Relaxed structures from a DFT study of these cases:
- Al on Ga's site with added H near the interface of amorphous HfO2 on amorphous InGaZnO4
- Al on Ga's site near the interface of amorphous HfO2 on amorphous InGaZnO4

They can include metastable forms and reference structures, such as a clean host or a free molecule. Learned potentials proposed many of the starting structures, and made any amorphous part.

A periodic cell (Ga20HHf40In20O160Zn20, charge -1), relaxed in r2SCAN:
261
Lattice="11 0 0 0 11 0 0 0 26.3517" pbc="T T T"
O 7.905 1.068 0.035
O 6.067 8.39 0.086
In 1.737 9.303 0.216
O 5.195 0.078 0.442
O 4.374 5.727 0.382
O 3.458 8.27 0.647
Ga 0.832 4.331 0.668
O 10.338 5.566 0.838
In 9.584 2.118 0.917
Zn 5.246 2.017 1.018
O 0.25 7.927 1.086
O 7.621 9.796 1.508
Zn 6.986 7.506 1.598
O 7.192 5.433 1.676
In 4.854 9.573 1.816
In 9.695 9.56 1.843
O 0.742 10.271 1.812
In 1.889 1.007 1.922
O 0.712 2.786 1.902
O 1.838 5.356 1.903
Zn 7.29 0.606 2.081
O 3.667 2.102 2.219
Ga 8.995 5.511 2.231
In 3.661 6.609 2.183
O 8.818 7.476 2.234
O 6.652 2.417 2.346
Ga 0.677 6.749 2.449
O 9.293 0.791 2.62
O 9.226 3.641 2.634
Zn 2.938 3.777 2.771
O 5.378 7.768 2.792
O 3.186 10.399 2.822
Zn 6.25 4.211 2.938
O 2.005 7.8 3.113
O 4.506 4.897 3.258
O 5.847 10.855 3.381
O 10.467 5.927 3.6
Ga 1.583 9.578 3.575
In 0.099 3.812 3.749
Zn 4.207 0.881 3.761
Zn 8.14 2.475 3.902
O 10.373 9.274 3.904
O 1.212 0.566 4.09
O 1.988 3.944 4.463
O 7.727 6.01 4.459
In 9.159 7.604 4.492
In 10.18 0.371 4.592
In 5.805 7.275 4.795
Ga 6.833 10.407 4.835
O 3.683 6.742 4.927
O 7.355 8.691 4.922
O 6.777 3.387 4.983
O 8.156 0.729 5.19
O 10.201 2.634 5.193
In 3.813 4.67 5.35
O 1.997 9.332 5.446
O 3.826 1.3 5.552
Ga 7.307 4.898 5.874
In 1.98 0.517 6.119
Ga 2.967 7.908 6.107
Zn 5.16 2.573 6.181
O 5.783 5.814 6.344
O 6.09 10.943 6.421
O 9.914 7.513 6.48
O 10.915 10.725 6.497
O 4.697 8.431 6.736
Zn 0.383 8.788 6.789
Ga 10.632 3.06 6.941
Ga 7.658 0.972 7.052
O 8.346 4.905 7.408
O 1.822 7.414 7.449
Ga 4.812 10.138 7.443
H 3.334 3.902 7.462
O 0.071 4.768 7.473
O 0.974 1.893 7.628
Ga 9.766 6.097 7.593
O 9.174 2.168 7.733
O 6.429 2.271 7.671
O 3.071 10.636 7.767
Zn 5.412 6.928 7.852
O 8.424 10.648 8.135
O 2.905 4.222 8.289
Zn 1.635 5.716 8.314
In 10.376 0.43 8.446
O 7.113 7.263 8.75
O 0.544 9.55 8.841
In 7.805 3.433 8.898
Zn 2.095 2.382 9.101
O 5.668 10.336 9.07
In 7.511 9.189 9.239
Ga 2.341 9.923 9.319
Zn 5.598 1.274 9.432
O 4.46 6.258 9.416
O 10.237 6.721 9.356
O 4.077 2.467 9.601
Ga 4.271 4.368 9.76
O 3.662 8.832 10.013
Ga 10.838 8.397 10.108
O 6.186 4.426 10.158
O 7.237 1.901 10.259
O 2.105 5.649 10.298
O 2.171 0.378 10.379
O 10.092 0.983 10.434
O 9.057 3.97 10.516
In 6.338 6.595 10.616
O 9.213 9.1 10.641
Ga 3.11 7.171 10.678
Ga 9.627 5.691 10.778
O 1.463 2.754 10.925
O 1.353 8.11 11.12
O 6.499 8.769 11.141
Ga 4.921 9.817 11.114
In 8.312 0.551 11.348
O 5.183 0.616 11.417
In 3.433 1.72 11.533
Zn 0.639 0.636 11.556
Ga 1.674 4.42 11.641
Zn 6.733 3.245 11.725
O 3.692 4.045 11.722
O 8.196 6.423 11.66
O 10.92 5.138 11.971
O 4.571 6.791 11.977
In 9.765 3.214 12.405
In 8.553 8.45 12.592
O 0.219 10.022 12.617
O 4.158 9.39 12.774
O 7.921 2.132 12.881
Ga 4.488 5.21 12.884
Ga 1.018 8.405 12.996
O 8.089 10.505 13.085
O 10.836 1.655 13.196
O 6.186 4.484 13.182
O 2.746 1.081 13.372
O 1.981 6.751 13.433
O 10.38 7.491 13.368
O 1.435 4.003 13.541
Zn 5.471 8.214 13.456
Zn 7.757 5.778 13.714
O 7.181 7.605 13.857
O 9.396 4.58 14.001
Zn 10.272 10.811 13.996
Hf 0.219 5.734 14.107
Zn 3.308 10.339 14.168
Hf 1.482 2.194 14.437
Hf 7.439 0.971 14.649
O 4.199 5.467 14.69
O 1.833 8.893 14.749
O 5.682 2.265 15.086
Hf 2.962 7.146 15.246
O 4.697 8.19 15.307
Hf 5.656 4.24 15.406
O 9 10.923 15.44
O 0.717 0.372 15.526
O 8.469 2.384 15.712
O 7.329 5.216 15.672
O 6.105 10.832 15.72
O 1.635 5.665 15.818
O 2.922 2.651 15.85
O 0.14 2.865 15.882
O 10.195 6.044 15.893
O 3.386 10.727 16.068
Hf 9.186 4.298 16.187
Hf 4.529 1.278 16.531
Hf 10.06 1.218 16.586
Hf 1.296 9.76 16.71
Hf 5.817 9.044 16.756
O 7.502 8.074 16.911
O 2.386 7.864 17.12
O 10.793 8.284 17.117
O 5.371 4.291 17.339
Hf 0.591 6.437 17.437
Hf 1.775 3.384 17.461
O 10.877 4.355 17.642
O 10.485 10.63 17.811
O 5.076 7.412 17.898
O 5.853 1.482 18.034
O 8.296 4.637 17.951
Hf 6.736 6.121 18.143
Hf 9.029 8.779 18.121
O 9.322 2.002 18.295
O 3.466 2.296 18.268
O 2.253 10.275 18.339
O 2.108 5.17 18.54
O 5.102 9.928 18.512
O 1.016 1.972 18.579
O 7.955 10.424 18.556
Hf 3.535 8.511 19.001
Hf 5.215 3.228 19.155
O 8.109 7.205 19.181
Hf 9.818 3.798 19.294
O 10.577 6.149 19.3
Hf 9.659 0.433 19.634
Hf 6.306 0.256 19.745
Hf 2.549 0.853 19.669
O 5.829 5.31 19.69
O 1.65 7.79 19.67
O 9.971 8.965 19.951
O 6.841 2.518 20.162
O 4.555 1.279 20.362
Hf 1.377 5.785 20.364
O 8.616 4.792 20.514
O 0.512 0.186 20.585
O 4.25 7.604 20.64
O 2.992 9.941 20.6
O 9.689 2.219 20.748
O 0.422 4.045 20.693
O 4.153 3.838 20.778
O 8.102 0.186 20.919
Hf 9.25 6.696 20.896
Hf 0.78 9.14 21.03
O 2.26 2.011 21.362
O 5.981 9.924 21.426
Hf 4.665 5.729 21.582
Hf 7.541 3.548 21.737
O 0.15 7.032 21.732
O 7.905 7.834 21.842
Hf 0.372 2.254 21.87
O 2.54 5.943 21.971
Hf 4.174 9.231 22.244
Hf 4.121 2.338 22.31
O 6.506 5.208 22.264
Hf 7.896 9.783 22.383
O 10.077 9.555 22.539
O 2.072 8.696 22.583
O 4.031 0.229 22.822
O 8.948 5.628 22.828
O 6.157 2.435 22.866
O 5.085 7.389 23.065
O 8.73 2.878 23.237
O 4.142 4.293 23.195
O 0.601 0.814 23.425
Hf 1.516 6.973 23.447
O 0.415 3.409 23.501
Hf 7.246 6.725 23.545
O 8.517 0.11 23.993
O 7.244 8.769 24.095
O 3.251 2.115 24.271
Hf 9.669 4.429 24.337
Hf 10.396 10.409 24.36
O 6.122 0.316 24.549
O 3.962 9.271 24.486
Hf 7.318 2 24.57
O 0.085 6.02 24.586
O 2.944 6.351 24.672
Hf 4.125 0.245 24.859
O 5.892 5.837 24.853
O 0.607 8.622 24.86
Hf 1.195 2.048 24.985
Hf 3.986 4.349 25.164
O 8.483 6.362 25.22
Hf 4.587 7.416 25.299
O 8.181 3.649 25.547
O 5.534 3.058 25.735
Hf 7.262 10.029 25.779
O 10.803 0.776 25.894
O 10.703 3.311 25.88
Hf 10.143 7.269 25.864
O 9.298 9.249 25.889
O 2.236 3.688 25.974
O 2.386 0.38 26.093
Zn 6.805 4.83 26.25

A periodic cell (Ga20HHf40In20O160Zn20, net moment 1 μB), relaxed in r2SCAN:
261
Lattice="11 0 0 0 11 0 0 0 26.3517" pbc="T T T"
O 7.871 1.056 0.049
O 6.059 8.408 0.105
In 1.721 9.326 0.232
O 4.385 5.733 0.424
O 5.184 0.092 0.452
Ga 0.867 4.37 0.69
O 3.443 8.291 0.664
In 9.523 2.185 0.878
O 10.367 5.619 0.871
Zn 5.243 2.032 0.981
O 0.198 7.982 1.114
O 7.627 9.797 1.534
Zn 6.98 7.538 1.616
O 7.188 5.461 1.69
In 4.836 9.595 1.828
O 0.739 10.312 1.84
In 1.878 1.054 1.902
O 1.844 5.411 1.939
In 9.694 9.583 1.867
O 0.772 2.873 1.967
Zn 7.274 0.619 2.063
O 3.663 2.157 2.17
Ga 9.002 5.541 2.223
In 3.647 6.639 2.194
O 6.636 2.449 2.326
O 8.788 7.485 2.326
Ga 0.65 6.791 2.466
O 9.261 0.882 2.642
O 9.224 3.686 2.627
Zn 2.912 3.794 2.79
O 5.367 7.786 2.801
O 3.195 10.464 2.846
Zn 6.195 4.23 2.877
O 1.979 7.852 3.121
O 4.488 4.895 3.372
O 5.841 10.902 3.39
O 10.458 5.951 3.636
Ga 1.595 9.634 3.579
Zn 4.221 0.977 3.713
Zn 8.142 2.479 3.837
In 0.087 3.856 3.776
O 10.346 9.322 3.94
O 1.221 0.633 4.093
O 1.992 4.002 4.512
In 9.128 7.627 4.531
In 10.19 0.411 4.604
O 7.639 6.036 4.583
In 5.798 7.252 4.795
Ga 6.832 10.422 4.833
O 3.676 6.859 4.908
O 6.752 3.297 5.003
O 7.31 8.704 4.993
O 8.163 0.714 5.227
O 10.179 2.66 5.193
O 3.737 1.775 5.398
In 3.671 4.829 5.398
O 2.034 9.431 5.449
Ga 7.228 4.821 5.903
In 2.034 0.635 6.083
Zn 5.436 2.181 6.068
Ga 2.993 8.013 6.12
O 5.956 0.094 6.331
O 5.568 5.568 6.319
O 9.914 7.547 6.496
O 10.978 10.808 6.533
O 4.762 8.424 6.738
Zn 0.386 8.83 6.771
Ga 10.634 3.075 6.936
Ga 7.742 0.984 7.082
H 2.591 3.576 7.29
O 3.075 4.412 7.403
O 0.045 4.796 7.434
O 8.295 4.905 7.414
O 1.853 7.455 7.435
O 1.129 2.072 7.526
Ga 4.877 10.117 7.465
Ga 9.725 6.113 7.592
O 6.481 2.257 7.704
O 3.137 10.703 7.706
O 9.223 2.159 7.78
Zn 5.472 6.861 7.782
O 8.438 10.578 8.057
Zn 1.679 5.67 8.157
In 10.356 0.371 8.475
O 7.126 7.24 8.713
O 0.571 9.522 8.837
In 7.81 3.457 8.945
O 5.729 10.384 9.052
Zn 1.963 2.148 9.218
Ga 2.368 9.936 9.231
O 4.452 6.269 9.311
O 10.253 6.674 9.344
In 7.544 9.166 9.256
Zn 5.521 1.369 9.41
O 3.91 2.627 9.48
Ga 4.199 4.441 9.796
O 3.653 8.847 9.967
O 2.287 5.394 10.118
Ga 10.88 8.331 10.088
O 6.135 4.442 10.192
O 2.147 0.393 10.303
O 7.184 1.933 10.277
O 10.082 0.943 10.442
O 9.075 3.946 10.559
In 6.35 6.59 10.606
Ga 3.12 7.125 10.565
O 9.258 9.04 10.623
Ga 9.65 5.671 10.791
O 1.411 2.695 11.004
O 1.387 7.917 11.09
O 6.486 8.758 11.111
Ga 4.915 9.817 11.076
O 5.084 0.649 11.293
In 8.264 0.558 11.346
Zn 0.628 0.578 11.578
In 3.399 1.767 11.567
Ga 1.686 4.382 11.654
O 8.213 6.411 11.652
Zn 6.732 3.268 11.76
O 3.671 4.001 11.817
O 10.989 5.161 11.946
O 4.535 6.75 11.893
In 9.794 3.173 12.431
In 8.612 8.423 12.591
O 0.274 9.942 12.595
O 4.217 9.41 12.763
O 7.91 2.114 12.894
Ga 4.485 5.231 12.907
Ga 1.068 8.325 12.987
O 8.12 10.477 13.08
O 10.821 1.583 13.217
O 6.187 4.504 13.197
O 2.716 1.023 13.362
O 10.417 7.455 13.385
O 2.027 6.693 13.451
Zn 5.523 8.259 13.466
O 1.394 3.945 13.56
Zn 7.779 5.765 13.721
O 7.21 7.597 13.841
O 9.424 4.557 13.993
Zn 10.283 10.736 13.981
Hf 0.246 5.694 14.13
Zn 3.311 10.3 14.173
Hf 1.474 2.137 14.462
Hf 7.454 0.946 14.662
O 4.223 5.461 14.718
O 1.861 8.852 14.748
O 5.686 2.247 15.091
Hf 2.99 7.123 15.276
O 4.718 8.185 15.303
Hf 5.68 4.221 15.414
O 9.011 10.886 15.439
O 0.715 0.329 15.531
O 8.473 2.355 15.725
O 7.359 5.189 15.669
O 6.112 10.813 15.725
O 1.652 5.637 15.838
O 2.919 2.615 15.853
O 0.138 2.83 15.902
O 10.208 6.012 15.902
O 3.39 10.703 16.071
Hf 9.199 4.27 16.203
Hf 4.535 1.256 16.534
Hf 10.059 1.182 16.594
Hf 1.31 9.731 16.721
Hf 5.83 9.028 16.769
O 7.514 8.057 16.924
O 2.4 7.847 17.137
O 10.804 8.261 17.127
O 5.394 4.288 17.348
Hf 0.597 6.412 17.449
Hf 1.782 3.365 17.471
O 10.887 4.336 17.656
O 10.493 10.607 17.831
O 5.082 7.397 17.903
O 5.858 1.468 18.038
O 8.309 4.625 17.966
Hf 9.04 8.764 18.134
Hf 6.746 6.108 18.159
O 9.34 1.992 18.305
O 3.477 2.286 18.27
O 2.26 10.261 18.348
O 5.11 9.915 18.521
O 1.031 1.958 18.601
O 2.117 5.153 18.554
O 7.966 10.411 18.566
Hf 3.545 8.498 19.012
Hf 5.219 3.217 19.158
O 8.119 7.192 19.195
Hf 9.825 3.795 19.312
O 10.588 6.129 19.317
Hf 9.663 0.429 19.645
Hf 6.31 0.248 19.75
Hf 2.558 0.843 19.675
O 5.844 5.297 19.709
O 1.663 7.777 19.684
O 9.979 8.93 19.973
O 6.847 2.506 20.159
O 4.56 1.273 20.369
Hf 1.388 5.772 20.376
O 8.634 4.793 20.548
O 0.512 0.177 20.602
O 2.996 9.929 20.61
O 0.435 4.032 20.709
O 4.263 7.596 20.654
O 9.688 2.214 20.768
O 4.162 3.833 20.787
O 8.105 0.18 20.926
Hf 9.262 6.709 20.912
Hf 0.794 9.129 21.037
O 2.267 2.001 21.368
O 5.982 9.925 21.439
Hf 4.676 5.722 21.591
Hf 7.531 3.543 21.733
O 0.166 7.029 21.748
Hf 0.381 2.243 21.872
O 7.899 7.837 21.852
O 2.551 5.936 21.986
Hf 4.12 2.334 22.316
O 6.517 5.206 22.285
Hf 4.181 9.227 22.251
Hf 7.897 9.787 22.394
O 2.08 8.693 22.598
O 10.071 9.559 22.563
O 4.024 0.226 22.83
O 6.153 2.421 22.864
O 8.967 5.667 22.863
O 5.092 7.388 23.084
O 4.152 4.293 23.207
O 8.698 2.915 23.265
O 0.608 0.821 23.445
O 0.4 3.407 23.511
Hf 1.532 6.969 23.453
Hf 7.25 6.732 23.553
O 8.511 0.126 24.003
O 7.251 8.768 24.113
O 3.252 2.119 24.283
Hf 9.685 4.433 24.346
Hf 10.391 10.429 24.37
O 3.961 9.269 24.499
O 6.115 0.311 24.554
Hf 7.293 2.006 24.58
O 0.097 6.028 24.602
O 2.957 6.349 24.695
Hf 4.116 0.244 24.86
O 5.894 5.841 24.876
O 0.607 8.638 24.877
Hf 1.199 2.071 24.997
Hf 4.009 4.363 25.173
O 8.482 6.35 25.261
Hf 4.588 7.427 25.314
O 8.24 3.609 25.626
O 5.57 3.065 25.708
Hf 7.261 10.032 25.786
O 10.783 0.823 25.911
O 10.744 3.358 25.912
Hf 10.147 7.29 25.858
O 9.292 9.263 25.898
O 2.263 3.702 25.997
O 2.372 0.391 26.102
Zn 6.874 4.864 26.239

A periodic cell (Ga20HHf40In20O160Zn20, charge +1), relaxed in r2SCAN:
261
Lattice="11 0 0 0 11 0 0 0 26.3517" pbc="T T T"
O 7.863 1.056 0.061
O 6.049 8.415 0.113
In 1.711 9.331 0.229
O 4.384 5.734 0.434
O 5.181 0.095 0.464
Ga 0.869 4.371 0.689
O 3.431 8.295 0.67
In 9.521 2.184 0.871
O 10.375 5.629 0.888
Zn 5.23 2.032 0.974
O 0.184 7.991 1.12
O 7.629 9.791 1.544
Zn 6.977 7.545 1.613
O 7.188 5.469 1.675
In 4.827 9.593 1.829
In 1.877 1.053 1.898
O 1.84 5.408 1.949
In 9.691 9.575 1.868
O 0.732 10.315 1.852
O 0.769 2.872 1.972
Zn 7.26 0.618 2.056
O 3.658 2.158 2.179
Ga 8.997 5.541 2.226
In 3.633 6.647 2.187
O 6.609 2.449 2.345
O 8.777 7.479 2.348
Ga 0.636 6.787 2.462
O 9.214 3.691 2.63
O 9.239 0.904 2.66
Zn 2.902 3.797 2.783
Zn 6.16 4.243 2.803
O 5.359 7.782 2.804
O 3.191 10.464 2.857
O 1.964 7.847 3.128
O 4.483 4.895 3.382
O 5.84 10.899 3.399
O 10.454 5.948 3.649
Ga 1.591 9.632 3.577
Zn 4.222 0.98 3.713
Zn 8.116 2.484 3.82
In 0.08 3.854 3.773
O 10.328 9.323 3.949
O 1.214 0.63 4.104
O 1.987 3.987 4.515
In 9.118 7.62 4.535
In 10.181 0.415 4.599
O 7.632 6.021 4.599
In 5.792 7.23 4.786
Ga 6.829 10.406 4.835
O 3.673 6.86 4.911
O 7.295 8.686 5.01
O 6.769 3.254 5.053
O 8.165 0.684 5.248
O 10.182 2.66 5.199
O 3.736 1.761 5.412
In 3.652 4.832 5.392
O 2.026 9.425 5.453
Ga 7.217 4.801 5.911
In 2.028 0.623 6.081
Zn 5.438 2.157 6.076
Ga 2.985 8.009 6.123
O 5.952 0.078 6.338
O 5.553 5.548 6.319
O 9.901 7.535 6.503
O 10.969 10.798 6.53
O 4.749 8.412 6.753
Zn 0.377 8.819 6.762
Ga 10.627 3.068 6.938
Ga 7.735 0.967 7.087
H 2.561 3.571 7.261
O 3.049 4.404 7.384
O 8.282 4.895 7.427
O 1.84 7.444 7.43
O 1.113 2.053 7.533
O 0.029 4.784 7.456
Ga 4.868 10.106 7.469
Ga 9.711 6.104 7.599
O 6.475 2.235 7.724
O 3.129 10.695 7.707
O 9.217 2.147 7.779
Zn 5.459 6.843 7.779
O 8.43 10.575 8.082
Zn 1.672 5.663 8.162
In 10.358 0.362 8.462
O 7.113 7.228 8.709
O 0.564 9.516 8.831
In 7.811 3.435 8.951
O 5.724 10.373 9.051
Zn 1.968 2.151 9.212
In 7.528 9.151 9.248
Ga 2.359 9.93 9.232
O 4.449 6.25 9.311
O 10.232 6.68 9.347
Zn 5.524 1.36 9.419
O 3.912 2.63 9.476
Ga 4.206 4.434 9.818
O 3.645 8.838 9.961
O 2.274 5.401 10.119
Ga 10.864 8.337 10.087
O 6.144 4.43 10.189
O 2.138 0.394 10.291
O 7.196 1.907 10.285
O 10.105 0.935 10.421
O 9.062 3.944 10.565
In 6.342 6.586 10.608
Ga 3.11 7.121 10.566
O 9.241 9.053 10.611
Ga 9.637 5.671 10.792
O 1.415 2.704 10.991
O 1.373 7.924 11.079
O 6.477 8.753 11.096
Ga 4.908 9.811 11.074
O 5.062 0.645 11.28
In 8.315 0.581 11.363
Zn 0.639 0.578 11.583
In 3.389 1.771 11.565
O 8.203 6.422 11.643
Ga 1.679 4.388 11.655
Zn 6.753 3.277 11.763
O 3.671 4.006 11.81
O 10.977 5.159 11.94
O 4.527 6.747 11.882
In 9.805 3.195 12.451
In 8.607 8.433 12.587
O 0.241 9.933 12.576
O 4.213 9.409 12.759
O 7.927 2.127 12.892
Ga 4.483 5.236 12.91
Ga 1.058 8.324 12.982
O 8.073 10.478 13.052
O 10.818 1.58 13.196
O 6.186 4.514 13.187
O 2.691 1.016 13.345
O 2.019 6.692 13.436
O 10.405 7.455 13.373
Zn 5.524 8.279 13.483
O 1.378 3.943 13.552
Zn 7.77 5.775 13.737
O 7.208 7.606 13.835
O 9.416 4.571 13.995
Zn 10.315 10.735 13.999
Hf 0.24 5.701 14.136
Zn 3.306 10.302 14.172
Hf 1.471 2.138 14.47
Hf 7.443 0.947 14.657
O 4.219 5.466 14.714
O 1.851 8.856 14.732
O 5.677 2.248 15.082
Hf 2.984 7.131 15.27
O 4.712 8.193 15.305
Hf 5.671 4.222 15.419
O 9.006 10.888 15.414
O 0.705 0.33 15.519
O 8.458 2.355 15.723
O 7.351 5.189 15.67
O 6.107 10.814 15.722
O 2.913 2.62 15.847
O 1.644 5.648 15.828
O 0.121 2.828 15.892
O 10.2 6.014 15.904
O 3.376 10.712 16.064
Hf 9.193 4.269 16.21
Hf 4.533 1.255 16.534
Hf 10.044 1.183 16.59
Hf 1.304 9.733 16.725
Hf 5.831 9.027 16.777
O 7.513 8.052 16.924
O 2.395 7.853 17.128
O 10.801 8.261 17.128
O 5.385 4.285 17.348
Hf 1.78 3.365 17.477
Hf 0.595 6.413 17.452
O 10.884 4.334 17.652
O 10.491 10.609 17.821
O 5.08 7.398 17.904
O 5.856 1.468 18.036
O 8.305 4.626 17.968
Hf 9.037 8.76 18.137
Hf 6.744 6.109 18.165
O 9.337 1.994 18.3
O 3.473 2.283 18.266
O 2.256 10.261 18.348
O 5.105 9.917 18.52
O 1.027 1.96 18.605
O 2.113 5.152 18.551
O 7.963 10.41 18.56
Hf 3.543 8.497 19.014
Hf 5.214 3.214 19.159
O 8.115 7.192 19.199
Hf 9.826 3.796 19.315
O 10.585 6.125 19.318
Hf 9.663 0.428 19.642
Hf 2.556 0.842 19.677
O 5.842 5.292 19.711
O 1.661 7.774 19.679
Hf 6.309 0.249 19.75
O 9.979 8.934 19.972
O 6.842 2.502 20.159
O 4.556 1.273 20.368
Hf 1.387 5.77 20.377
O 0.51 0.176 20.604
O 8.635 4.792 20.554
O 2.992 9.927 20.61
O 0.435 4.03 20.711
O 4.261 7.595 20.655
O 9.687 2.211 20.763
O 4.157 3.832 20.789
O 8.105 0.176 20.923
Hf 9.259 6.709 20.916
Hf 0.794 9.127 21.035
O 2.265 1.999 21.37
O 5.979 9.928 21.44
Hf 4.673 5.721 21.593
Hf 7.523 3.542 21.73
O 0.166 7.029 21.747
Hf 0.378 2.238 21.871
O 7.894 7.839 21.853
O 2.549 5.935 21.989
Hf 4.116 2.334 22.318
O 6.515 5.207 22.288
Hf 4.178 9.227 22.251
Hf 7.891 9.788 22.394
O 2.077 8.693 22.599
O 10.064 9.56 22.567
O 4.021 0.226 22.833
O 6.15 2.419 22.869
O 8.966 5.676 22.87
O 5.087 7.392 23.087
O 4.15 4.291 23.21
O 8.695 2.916 23.258
O 0.605 0.821 23.45
O 0.398 3.405 23.512
Hf 1.531 6.968 23.452
Hf 7.246 6.735 23.552
O 8.505 0.131 24.009
O 7.248 8.769 24.117
O 3.248 2.118 24.287
Hf 9.689 4.428 24.336
Hf 10.387 10.431 24.368
O 3.953 9.27 24.505
O 6.11 0.31 24.563
Hf 7.293 2.002 24.576
O 0.096 6.027 24.606
O 2.954 6.349 24.703
Hf 4.112 0.244 24.86
O 5.887 5.844 24.876
O 0.602 8.64 24.879
Hf 1.198 2.075 24.998
Hf 4.011 4.364 25.176
O 8.475 6.35 25.272
Hf 4.582 7.43 25.312
O 8.248 3.6 25.626
O 5.571 3.069 25.712
Hf 7.259 10.03 25.788
O 10.781 0.827 25.918
O 10.745 3.366 25.916
Hf 10.145 7.29 25.855
O 9.289 9.265 25.903
O 2.267 3.699 26.007
O 2.37 0.391 26.113
Zn 6.895 4.874 26.216
